Relaxed structures from a DFT study of Ru on Co's site at the basal ⟨a⟩ edge dislocation in Co (P63/mmc)

They can include metastable forms and reference structures, such as a clean host or a free molecule. Learned potentials proposed many of the starting structures, and made any amorphous part.

The defect in the dipole's cell (Co743Ru, net moment 1233.4 μB), relaxed in RPBE with the first 502 atoms held:
744
Lattice="39.1538 0 0 0.0682 24.4975 2.1788 0 0 8.7151" pbc="T T T"
Co 9.427 5.296 0.511
Co 12.111 5.293 0.528
Co 6.728 5.303 0.561
Co 14.832 5.261 0.603
Co 19.924 0.987 0.742
Co 17.309 1.12 0.718
Co 14.694 1.227 0.691
Co 6.795 1.272 0.68
Co 9.428 1.291 0.673
Co 12.07 1.279 0.676
Co 25.227 4.828 0.71
Co 22.678 4.904 0.705
Co 20.113 5.01 0.694
Co 17.511 5.135 0.667
Co 25.126 0.775 0.777
Co 22.529 0.862 0.76
Co 5.88 9.446 0.857
Co 10.704 9.447 0.927
Co 8.297 9.457 0.914
Co 13.114 9.45 0.887
Co 8.098 3.301 1.234
Co 10.758 3.294 1.22
Co 16.056 3.208 1.316
Co 13.414 3.287 1.257
Co 24.245 15.09 1.342
Co 23.881 2.838 1.432
Co 21.295 2.939 1.408
Co 18.688 3.068 1.37
Co 24.046 6.899 1.417
Co 21.556 6.989 1.432
Co 24.162 10.996 1.392
Co 21.711 11.099 1.433
Co 21.816 15.221 1.413
Co 19.091 7.109 1.463
Co 16.668 7.256 1.538
Co 19.27 11.233 1.478
Co 16.831 11.371 1.524
Co 19.377 15.364 1.459
Co 2.073 15.455 1.482
Co 4.541 15.55 1.504
Co 16.923 15.485 1.489
Co 7.018 15.61 1.521
Co 9.498 15.634 1.53
Co 11.977 15.621 1.527
Co 14.454 15.571 1.511
Co 7.053 11.51 1.598
Co 9.497 11.519 1.625
Co 11.937 11.513 1.614
Co 14.385 11.471 1.573
Co 7.105 7.394 1.748
Co 14.284 7.38 1.679
Co 9.499 7.357 1.81
Co 11.901 7.366 1.789
Co 29.078 17.145 2.542
Co 26.68 17.123 2.584
Co 31.478 17.118 2.581
Co 8.084 5.301 2.708
Co 10.768 5.293 2.689
Co 13.466 5.29 2.739
Co 26.629 12.991 2.748
Co 24.3 17.139 2.715
Co 33.857 17.119 2.71
Co 16.184 5.202 2.819
Co 24.104 8.946 2.848
Co 24.179 13.047 2.793
Co 21.736 13.16 2.842
Co 21.909 17.282 2.842
Co 36.248 17.255 2.838
Co 23.828 0.813 2.948
Co 21.228 0.921 2.93
Co 18.617 1.054 2.909
Co 5.487 1.244 2.867
Co 16.001 1.18 2.883
Co 8.109 1.286 2.854
Co 10.75 1.288 2.852
Co 13.384 1.26 2.861
Co 23.953 4.862 2.887
Co 21.398 4.954 2.88
Co 18.818 5.07 2.862
Co 21.639 9.041 2.872
Co 19.189 9.169 2.905
Co 19.297 13.301 2.887
Co 16.854 13.429 2.932
Co 19.474 17.422 2.902
Co 38.682 17.392 2.898
Co 2 17.507 2.923
Co 17 17.535 2.927
Co 4.494 17.596 2.936
Co 14.507 17.618 2.94
Co 6.996 17.656 2.944
Co 9.501 17.681 2.947
Co 12.005 17.668 2.946
Co 1.774 21.559 2.94
Co 17.234 21.588 2.938
Co 4.356 21.657 2.92
Co 6.929 21.723 2.91
Co 12.077 21.736 2.91
Co 14.652 21.68 2.919
Co 9.502 21.751 2.907
Co 26.424 0.747 2.964
Co 16.754 9.315 2.956
Co 14.325 9.43 3.032
Co 4.591 13.5 2.958
Co 14.402 13.522 2.971
Co 7.047 13.562 2.987
Co 9.499 13.581 2.998
Co 11.949 13.57 2.994
Co 22.46 21.324 3.022
Co 35.703 21.3 3.024
Co 38.328 21.434 2.974
Co 19.834 21.465 2.972
Co 9.501 9.449 3.107
Co 7.091 9.462 3.068
Co 11.908 9.45 3.091
Co 25.101 21.222 3.082
Co 27.752 21.205 3.129
Co 30.413 21.201 3.13
Co 33.064 21.208 3.083
Co 6.774 3.299 3.437
Co 9.428 3.297 3.399
Co 12.088 3.293 3.412
Co 27.871 15.05 3.433
Co 17.375 3.14 3.523
Co 14.736 3.26 3.465
Co 25.459 15.054 3.483
Co 25.169 2.801 3.617
Co 22.59 2.884 3.6
Co 19.995 3.001 3.57
Co 22.799 6.94 3.602
Co 20.319 7.046 3.622
Co 22.936 11.042 3.591
Co 25.389 10.961 3.555
Co 20.49 11.164 3.634
Co 23.031 15.149 3.56
Co 20.598 15.294 3.617
Co 3.142 19.59 3.646
Co 15.861 19.616 3.647
Co 5.689 19.667 3.643
Co 8.231 19.712 3.642
Co 10.772 19.718 3.642
Co 13.314 19.685 3.644
Co 21.213 23.411 3.63
Co 18.601 23.545 3.607
Co 3.012 23.633 3.595
Co 5.606 23.722 3.579
Co 13.402 23.739 3.573
Co 15.998 23.662 3.589
Co 8.2 23.768 3.565
Co 10.802 23.773 3.561
Co 17.873 7.18 3.671
Co 18.051 11.304 3.68
Co 15.61 11.429 3.727
Co 18.152 15.428 3.654
Co 3.305 15.506 3.672
Co 15.69 15.533 3.68
Co 5.779 15.585 3.692
Co 8.258 15.627 3.706
Co 10.738 15.632 3.709
Co 13.216 15.601 3.699
Co 34.491 19.244 3.732
Co 23.664 19.266 3.73
Co 21.01 19.397 3.677
Co 37.147 19.369 3.677
Co 0.583 19.487 3.654
Co 18.421 19.517 3.656
Co 26.449 23.228 3.676
Co 29.087 23.209 3.681
Co 23.829 23.294 3.657
Co 15.473 7.331 3.782
Co 5.828 11.487 3.755
Co 8.277 11.519 3.794
Co 10.717 11.517 3.803
Co 13.16 11.499 3.775
Co 26.388 19.205 3.81
Co 29.078 19.205 3.846
Co 31.767 19.197 3.812
Co 13.095 7.382 3.925
Co 8.299 7.373 3.97
Co 10.701 7.354 3.988
Co 27.876 17.14 4.731
Co 30.28 17.137 4.73
Co 25.489 17.111 4.819
Co 32.668 17.101 4.815
Co 6.728 5.302 4.919
Co 9.427 5.296 4.868
Co 12.111 5.294 4.886
Co 25.404 13.011 4.948
Co 14.694 1.227 5.049
Co 6.795 1.272 5.037
Co 9.428 1.291 5.031
Co 12.07 1.279 5.034
Co 17.511 5.135 5.024
Co 14.831 5.261 4.96
Co 25.342 8.911 5.017
Co 22.87 8.989 5.038
Co 22.956 13.097 4.997
Co 20.517 13.23 5.044
Co 23.109 17.205 4.966
Co 35.048 17.182 4.961
Co 25.126 0.775 5.135
Co 22.529 0.862 5.118
Co 19.924 0.987 5.099
Co 17.309 1.12 5.075
Co 25.227 4.828 5.067
Co 22.678 4.904 5.063
Co 20.113 5.01 5.052
Co 20.412 9.102 5.065
Co 17.97 9.241 5.106
Co 18.077 13.368 5.088
Co 15.628 13.481 5.131
Co 37.459 17.326 5.054
Co 20.697 17.355 5.057
Co 0.76 17.452 5.092
Co 18.241 17.482 5.096
Co 3.245 17.555 5.109
Co 5.744 17.63 5.119
Co 13.257 17.647 5.123
Co 15.755 17.58 5.113
Co 8.248 17.673 5.125
Co 10.753 17.679 5.126
Co 0.477 21.499 5.134
Co 18.531 21.53 5.132
Co 3.067 21.612 5.108
Co 15.941 21.639 5.106
Co 5.642 21.695 5.093
Co 8.215 21.742 5.087
Co 10.789 21.749 5.087
Co 13.364 21.713 5.092
Co 5.88 9.446 5.214
Co 15.539 9.382 5.171
Co 13.114 9.45 5.245
Co 5.819 13.536 5.153
Co 8.274 13.576 5.174
Co 10.724 13.579 5.176
Co 13.175 13.552 5.164
Co 34.384 21.243 5.232
Co 23.78 21.263 5.231
Co 21.144 21.395 5.174
Co 37.018 21.367 5.176
Co 10.704 9.447 5.285
Co 8.297 9.457 5.272
Co 26.425 21.207 5.288
Co 29.083 21.204 5.315
Co 31.741 21.198 5.289
Co 8.099 3.301 5.591
Co 10.759 3.294 5.577
Co 13.414 3.287 5.615
Co 26.667 15.046 5.632
Co 29.075 15.052 5.604
Co 18.688 3.068 5.727
Co 16.056 3.208 5.674
Co 24.162 10.996 5.749
Co 24.245 15.089 5.7
Co 6.902 23.75 5.75
Co 9.5 23.775 5.739
Co 12.103 23.761 5.744
Co 23.881 2.838 5.789
Co 21.295 2.939 5.766
Co 24.046 6.899 5.774
Co 21.556 6.989 5.789
Co 19.091 7.109 5.82
Co 21.711 11.099 5.791
Co 19.27 11.233 5.835
Co 21.816 15.221 5.771
Co 19.377 15.364 5.816
Co 2.073 15.455 5.839
Co 16.923 15.485 5.847
Co 38.447 19.429 5.842
Co 1.865 19.542 5.828
Co 19.71 19.459 5.843
Co 4.416 19.633 5.823
Co 17.138 19.57 5.829
Co 6.96 19.694 5.821
Co 9.501 19.72 5.82
Co 12.043 19.706 5.822
Co 14.587 19.655 5.824
Co 22.522 23.348 5.822
Co 25.137 23.254 5.847
Co 19.906 23.478 5.797
Co 17.298 23.608 5.777
Co 4.309 23.683 5.766
Co 14.7 23.706 5.76
Co 16.668 7.256 5.895
Co 16.831 11.371 5.882
Co 14.385 11.471 5.93
Co 4.541 15.55 5.861
Co 7.018 15.61 5.879
Co 9.498 15.634 5.888
Co 11.977 15.621 5.884
Co 14.454 15.571 5.869
Co 22.325 19.331 5.877
Co 35.831 19.305 5.878
Co 27.766 23.214 5.859
Co 14.284 7.38 6.036
Co 7.053 11.51 5.956
Co 9.497 11.519 5.982
Co 11.937 11.513 5.972
Co 25.026 19.218 5.951
Co 27.737 19.205 6.015
Co 30.42 19.202 6.016
Co 33.129 19.204 5.953
Co 7.105 7.393 6.106
Co 11.901 7.366 6.147
Co 9.498 7.357 6.167
Co 26.68 17.123 6.941
Co 29.078 17.146 6.9
Co 31.477 17.117 6.939
Co 10.768 5.293 7.047
Co 8.084 5.301 7.065
Co 13.467 5.29 7.097
Co 26.629 12.991 7.106
Co 24.3 17.137 7.073
Co 33.857 17.12 7.067
Co 5.487 1.244 7.225
Co 16.001 1.18 7.24
Co 8.109 1.286 7.211
Co 10.75 1.288 7.21
Co 13.385 1.26 7.218
Co 23.953 4.862 7.244
Co 21.398 4.954 7.237
Co 18.818 5.07 7.22
Co 16.184 5.202 7.176
Co 24.104 8.946 7.205
Co 21.639 9.041 7.229
Co 24.179 13.047 7.151
Co 21.736 13.16 7.199
Co 19.297 13.3 7.245
Co 21.909 17.282 7.2
Co 36.248 17.255 7.195
Co 26.424 0.747 7.322
Co 23.828 0.813 7.305
Co 21.228 0.921 7.288
Co 18.617 1.054 7.266
Co 19.189 9.169 7.262
Co 16.754 9.314 7.314
Co 16.854 13.429 7.289
Co 4.591 13.5 7.315
Co 14.402 13.522 7.328
Co 7.047 13.562 7.345
Co 19.474 17.422 7.259
Co 38.682 17.392 7.256
Co 2 17.507 7.28
Co 17.001 17.535 7.285
Co 4.494 17.596 7.293
Co 14.507 17.618 7.297
Co 6.996 17.656 7.302
Co 9.501 17.681 7.305
Co 12.005 17.668 7.304
Co 38.328 21.434 7.332
Co 19.834 21.465 7.33
Co 1.774 21.558 7.298
Co 17.234 21.588 7.296
Co 4.356 21.658 7.278
Co 6.929 21.723 7.268
Co 12.077 21.736 7.267
Co 14.652 21.68 7.276
Co 9.502 21.751 7.265
Co 14.325 9.43 7.389
Co 7.091 9.461 7.426
Co 11.908 9.45 7.449
Co 9.499 13.581 7.356
Co 11.949 13.57 7.351
Co 25.101 21.222 7.439
Co 33.064 21.208 7.441
Co 22.461 21.324 7.38
Co 35.703 21.3 7.382
Co 9.501 9.449 7.464
Co 27.753 21.205 7.486
Co 30.413 21.201 7.487
Co 6.773 3.299 7.794
Co 9.428 3.296 7.756
Co 12.088 3.293 7.769
Co 14.736 3.26 7.823
Co 25.459 15.055 7.841
Co 27.871 15.051 7.79
Co 19.995 3.001 7.927
Co 17.375 3.14 7.881
Co 22.936 11.042 7.948
Co 25.389 10.961 7.912
Co 23.031 15.149 7.917
Co 5.605 23.722 7.937
Co 13.402 23.739 7.93
Co 15.998 23.662 7.947
Co 8.2 23.768 7.922
Co 10.802 23.773 7.919
Co 25.169 2.801 7.975
Co 22.59 2.884 7.958
Co 22.799 6.94 7.959
Co 20.319 7.046 7.98
Co 17.873 7.18 8.028
Co 20.49 11.164 7.992
Co 18.051 11.304 8.037
Co 20.598 15.294 7.975
Co 18.152 15.428 8.011
Co 3.305 15.506 8.03
Co 15.69 15.532 8.037
Co 5.779 15.585 8.049
Co 21.01 19.397 8.035
Co 37.147 19.368 8.035
Co 0.583 19.487 8.012
Co 18.421 19.517 8.013
Co 3.142 19.59 8.003
Co 15.861 19.616 8.005
Co 5.689 19.667 8
Co 8.231 19.712 7.999
Co 10.772 19.718 8
Co 13.314 19.685 8.001
Co 26.449 23.228 8.033
Co 29.087 23.209 8.039
Co 23.829 23.294 8.014
Co 21.214 23.411 7.987
Co 18.601 23.545 7.965
Co 3.012 23.633 7.953
Co 15.473 7.33 8.139
Co 15.61 11.429 8.085
Co 5.828 11.487 8.112
Co 13.16 11.5 8.132
Co 8.258 15.627 8.063
Co 10.738 15.632 8.067
Co 13.216 15.601 8.056
Co 34.491 19.245 8.09
Co 23.664 19.265 8.088
Co 8.276 11.519 8.152
Co 10.717 11.517 8.16
Co 26.389 19.205 8.168
Co 29.079 19.205 8.204
Co 31.768 19.196 8.169
Co 8.298 7.372 8.327
Co 10.701 7.354 8.346
Co 13.095 7.382 8.282
Co 27.876 17.14 9.089
Co 30.281 17.137 9.088
Co 25.489 17.112 9.176
Co 32.668 17.101 9.172
Co 25.404 13.012 9.306
Co 23.109 17.205 9.323
Co 35.048 17.182 9.318
Co 25.342 8.911 9.374
Co 22.87 8.989 9.395
Co 20.412 9.102 9.423
Co 22.956 13.097 9.354
Co 20.517 13.23 9.401
Co 18.077 13.368 9.446
Co 37.459 17.326 9.411
Co 20.697 17.355 9.415
Co 0.76 17.452 9.449
Co 5.642 21.695 9.45
Co 8.215 21.742 9.444
Co 10.789 21.749 9.444
Co 13.364 21.713 9.449
Co 17.97 9.241 9.464
Co 15.539 9.382 9.529
Co 5.819 13.536 9.511
Co 15.628 13.481 9.489
Co 8.274 13.576 9.531
Co 10.724 13.579 9.534
Co 13.175 13.551 9.521
Co 18.241 17.482 9.453
Co 3.245 17.555 9.466
Co 5.744 17.63 9.477
Co 13.257 17.647 9.48
Co 15.755 17.58 9.471
Co 8.248 17.673 9.482
Co 10.753 17.679 9.484
Co 21.144 21.395 9.532
Co 37.018 21.367 9.533
Co 0.477 21.499 9.492
Co 18.531 21.53 9.49
Co 3.066 21.612 9.465
Co 15.941 21.639 9.463
Co 26.425 21.207 9.645
Co 31.741 21.198 9.647
Co 34.384 21.243 9.589
Co 23.78 21.263 9.588
Co 29.083 21.204 9.672
Co 26.667 15.047 9.99
Co 29.075 15.052 9.961
Co 17.298 23.608 10.134
Co 4.309 23.683 10.124
Co 6.902 23.75 10.108
Co 14.7 23.706 10.117
Co 9.5 23.776 10.097
Co 12.103 23.761 10.102
Co 22.325 19.33 10.234
Co 35.831 19.305 10.236
Co 38.447 19.429 10.2
Co 1.865 19.542 10.185
Co 19.71 19.459 10.2
Co 4.416 19.632 10.18
Co 17.138 19.57 10.187
Co 6.96 19.694 10.178
Co 9.501 19.72 10.178
Co 12.043 19.706 10.179
Co 14.587 19.655 10.181
Co 27.766 23.214 10.216
Co 22.522 23.348 10.18
Co 25.137 23.254 10.204
Co 19.906 23.478 10.154
Co 25.026 19.219 10.308
Co 33.129 19.204 10.31
Co 27.738 19.205 10.373
Co 30.42 19.201 10.373
Co 4.014 5.225 0.642
Co 38.117 0.953 0.747
Co 1.57 1.085 0.726
Co 4.181 1.201 0.7
Co 27.767 4.785 0.712
Co 30.307 4.781 0.713
Co 32.851 4.82 0.713
Co 35.397 4.861 0.735
Co 37.952 4.987 0.705
Co 1.382 5.1 0.686
Co 27.723 0.73 0.791
Co 30.326 0.725 0.792
Co 32.922 0.759 0.781
Co 35.516 0.839 0.766
Co 2.817 3.166 1.346
Co 5.453 3.277 1.288
Co 29.029 2.747 1.448
Co 26.456 2.773 1.443
Co 31.602 2.766 1.447
Co 34.172 2.814 1.442
Co 36.762 2.906 1.424
Co 0.2 3.033 1.392
Co 26.543 6.84 1.41
Co 29.043 6.818 1.408
Co 31.543 6.833 1.411
Co 39.046 7.077 1.448
Co 26.615 10.937 1.365
Co 29.064 10.919 1.356
Co 31.514 10.929 1.363
Co 33.967 10.989 1.391
Co 36.43 11.082 1.429
Co 36.335 15.196 1.408
Co 34.04 6.885 1.453
Co 36.572 6.969 1.461
Co 2.332 7.209 1.496
Co 38.875 11.199 1.466
Co 2.161 11.333 1.507
Co 38.774 15.333 1.452
Co 4.729 7.352 1.606
Co 4.603 11.449 1.552
Co 29.07 12.981 2.728
Co 31.511 12.984 2.746
Co 2.689 5.162 2.847
Co 5.366 5.279 2.782
Co 26.579 8.887 2.83
Co 29.056 8.866 2.823
Co 31.535 8.881 2.829
Co 33.962 13.034 2.792
Co 36.407 13.138 2.839
Co 36.814 0.892 2.937
Co 0.266 1.019 2.915
Co 2.876 1.147 2.892
Co 26.496 4.802 2.889
Co 29.036 4.778 2.891
Co 31.577 4.794 2.892
Co 34.12 4.845 2.9
Co 36.675 4.929 2.896
Co 0.088 5.04 2.876
Co 34.014 8.936 2.855
Co 36.491 9.023 2.875
Co 38.948 9.136 2.893
Co 2.236 9.271 2.932
Co 38.849 13.268 2.879
Co 2.139 13.396 2.918
Co 29.024 0.723 2.973
Co 31.624 0.737 2.965
Co 34.219 0.793 2.953
Co 4.667 9.403 2.996
Co 30.277 15.048 3.431
Co 1.505 3.098 3.55
Co 4.135 3.23 3.496
Co 27.84 10.924 3.537
Co 30.289 10.921 3.536
Co 32.69 15.044 3.48
Co 30.316 2.75 3.626
Co 27.742 2.755 3.625
Co 32.888 2.785 3.623
Co 35.465 2.862 3.609
Co 38.054 2.967 3.587
Co 27.793 6.824 3.586
Co 30.294 6.821 3.587
Co 25.293 6.865 3.591
Co 32.793 6.855 3.594
Co 35.308 6.923 3.604
Co 37.811 7.02 3.615
Co 1.116 7.141 3.644
Co 32.741 10.954 3.553
Co 35.2 11.025 3.585
Co 37.652 11.139 3.625
Co 35.12 15.128 3.555
Co 37.553 15.266 3.611
Co 0.845 15.397 3.647
Co 36.955 23.381 3.636
Co 0.411 23.51 3.613
Co 3.536 7.281 3.72
Co 0.941 11.267 3.664
Co 3.381 11.396 3.708
Co 31.725 23.217 3.677
Co 34.343 23.273 3.661
Co 5.918 7.396 3.86
Co 27.85 12.983 4.912
Co 30.289 12.981 4.911
Co 32.734 13.003 4.946
Co 1.384 5.099 5.043
Co 4.015 5.225 4.999
Co 27.817 8.872 5.003
Co 30.293 8.87 5.003
Co 32.771 8.905 5.015
Co 35.254 8.97 5.041
Co 35.186 13.079 4.994
Co 37.629 13.204 5.037
Co 27.723 0.73 5.149
Co 30.324 0.725 5.149
Co 32.92 0.758 5.138
Co 35.516 0.837 5.123
Co 38.118 0.953 5.105
Co 1.571 1.084 5.082
Co 4.182 1.201 5.058
Co 27.766 4.784 5.069
Co 30.304 4.78 5.07
Co 32.843 4.813 5.069
Co 35.396 4.888 5.076
Co 37.96 4.981 5.061
Co 37.725 9.079 5.057
Co 1.019 9.203 5.089
Co 3.453 9.341 5.139
Co 0.917 13.334 5.077
Co 3.364 13.453 5.117
Co 5.453 3.277 5.645
Co 31.482 15.041 5.63
Co 2.818 3.166 5.703
Co 34.034 6.885 5.748
Co 26.614 10.938 5.722
Co 29.064 10.92 5.714
Co 31.514 10.933 5.721
Co 33.971 10.989 5.742
Co 33.904 15.073 5.695
Co 29.029 2.746 5.805
Co 26.455 2.772 5.801
Co 31.603 2.761 5.805
Co 34.176 2.813 5.791
Co 36.757 2.906 5.774
Co 0.199 3.03 5.75
Co 26.543 6.84 5.767
Co 29.042 6.818 5.764
Co 31.541 6.833 5.767
Co 36.58 6.97 5.758
Co 39.048 7.077 5.805
Co 36.427 11.082 5.78
Co 38.874 11.202 5.824
Co 36.335 15.196 5.765
Co 38.774 15.334 5.81
Co 33.035 23.238 5.85
Co 35.649 23.322 5.827
Co 38.261 23.445 5.802
Co 1.713 23.574 5.782
Co 2.333 7.209 5.853
Co 2.161 11.334 5.864
Co 4.603 11.449 5.91
Co 30.408 23.208 5.859
Co 4.729 7.352 5.963
Co 5.365 5.28 7.14
Co 29.069 12.982 7.086
Co 31.51 12.986 7.103
Co 33.961 13.033 7.148
Co 2.876 1.146 7.249
Co 26.496 4.801 7.247
Co 29.034 4.777 7.248
Co 31.57 4.79 7.248
Co 34.101 4.819 7.24
Co 36.694 4.908 7.238
Co 0.093 5.038 7.233
Co 2.69 5.162 7.205
Co 26.578 8.887 7.188
Co 29.054 8.866 7.18
Co 31.529 8.884 7.187
Co 33.999 8.959 7.195
Co 36.503 9.046 7.218
Co 36.408 13.137 7.194
Co 38.849 13.27 7.236
Co 29.024 0.722 7.33
Co 31.623 0.735 7.323
Co 34.218 0.794 7.309
Co 36.816 0.893 7.292
Co 0.267 1.017 7.272
Co 38.954 9.139 7.251
Co 2.239 9.271 7.29
Co 2.139 13.397 7.276
Co 4.667 9.404 7.354
Co 30.277 15.048 7.789
Co 32.69 15.044 7.838
Co 38.058 2.963 7.947
Co 1.506 3.096 7.907
Co 4.135 3.23 7.854
Co 27.79 6.824 7.944
Co 30.285 6.821 7.944
Co 25.292 6.865 7.949
Co 32.764 6.854 7.946
Co 27.839 10.924 7.895
Co 30.287 10.923 7.894
Co 32.738 10.958 7.912
Co 35.199 11.024 7.944
Co 35.119 15.127 7.912
Co 30.314 2.748 7.984
Co 27.742 2.754 7.983
Co 32.884 2.78 7.983
Co 35.465 2.863 7.968
Ru 35.306 6.92 7.96
Co 37.84 7.02 7.969
Co 1.126 7.14 8.002
Co 37.654 11.142 7.984
Co 0.942 11.268 8.022
Co 37.553 15.265 7.969
Co 0.845 15.397 8.005
Co 31.724 23.216 8.035
Co 34.342 23.273 8.019
Co 36.956 23.381 7.993
Co 0.412 23.509 7.971
Co 3.54 7.281 8.078
Co 3.381 11.397 8.066
Co 5.919 7.397 8.218
Co 27.85 12.983 9.27
Co 30.29 12.98 9.269
Co 32.736 13.002 9.304
Co 27.818 8.872 9.361
Co 30.296 8.869 9.361
Co 32.779 8.898 9.373
Co 35.254 8.999 9.415
Co 37.719 9.071 9.416
Co 1.017 9.202 9.447
Co 35.186 13.078 9.352
Co 37.628 13.203 9.395
Co 0.916 13.334 9.435
Co 3.452 9.34 9.497
Co 3.364 13.453 9.475
Co 31.482 15.041 9.987
Co 33.904 15.073 10.053
Co 1.713 23.573 10.14
Co 30.408 23.208 10.217
Co 33.036 23.238 10.208
Co 35.649 23.323 10.185
Co 38.261 23.445 10.16
